Relaxed crystal structures

HoTiO3 (Pnma), relaxed in r2SCAN:
{"group": "Pnma", "cell": {"a": 5.694, "b": 7.563, "c": 5.272}, "sites": [["Ho", "4c", 0.0768, 0.25, 0.4747], ["Ti", "4a", 0, 0, 0], ["O", "4c", 0.4544, 0.25, 0.6268], ["O", "8d", 0.1915, 0.559, 0.689]]}

HoMnO3 (Pnma), relaxed in r2SCAN:
{"group": "Pnma", "cell": {"a": 5.8, "b": 7.341, "c": 5.232}, "sites": [["Ho", "4c", 0.085, 0.25, 0.481], ["Mn", "4a", 0, 0, 0], ["O", "4c", 0.4603, 0.25, 0.6167], ["O", "8d", 0.1734, 0.5552, 0.7003]]}

HoLuO3 (Pnma), relaxed in r2SCAN:
{"group": "Pnma", "cell": {"a": 5.826, "b": 8.248, "c": 5.542}, "sites": [["Ho", "4c", 0.0572, 0.25, 0.4775], ["Lu", "4a", 0, 0, 0], ["O", "4c", 0.4235, 0.25, 0.6497], ["O", "8d", 0.1902, 0.5798, 0.6864]]}

HoMgO3 (Pnma), relaxed in r2SCAN:
{"group": "Pnma", "cell": {"a": 5.846, "b": 7.179, "c": 5.456}, "sites": [["Ho", "4c", 0.0828, 0.25, 0.4888], ["Mg", "4a", 0, 0, 0], ["O", "4c", 0.4361, 0.25, 0.6463], ["O", "8d", 0.1984, 0.5759, 0.6931]]}

HoVO3 (Pnma), relaxed in r2SCAN:
{"group": "Pnma", "cell": {"a": 5.659, "b": 7.495, "c": 5.221}, "sites": [["Ho", "4c", 0.0731, 0.25, 0.4793], ["V", "4a", 0, 0, 0], ["O", "4c", 0.4546, 0.25, 0.6171], ["O", "8d", 0.189, 0.5576, 0.6931]]}

HoZrO3 (Pnma), relaxed in r2SCAN:
{"group": "Pnma", "cell": {"a": 6.093, "b": 7.552, "c": 5.482}, "sites": [["Ho", "4c", 0.07, 0.25, 0.476], ["Zr", "4a", 0, 0, 0], ["O", "4c", 0.4118, 0.25, 0.6645], ["O", "8d", 0.1806, 0.5543, 0.6731]]}
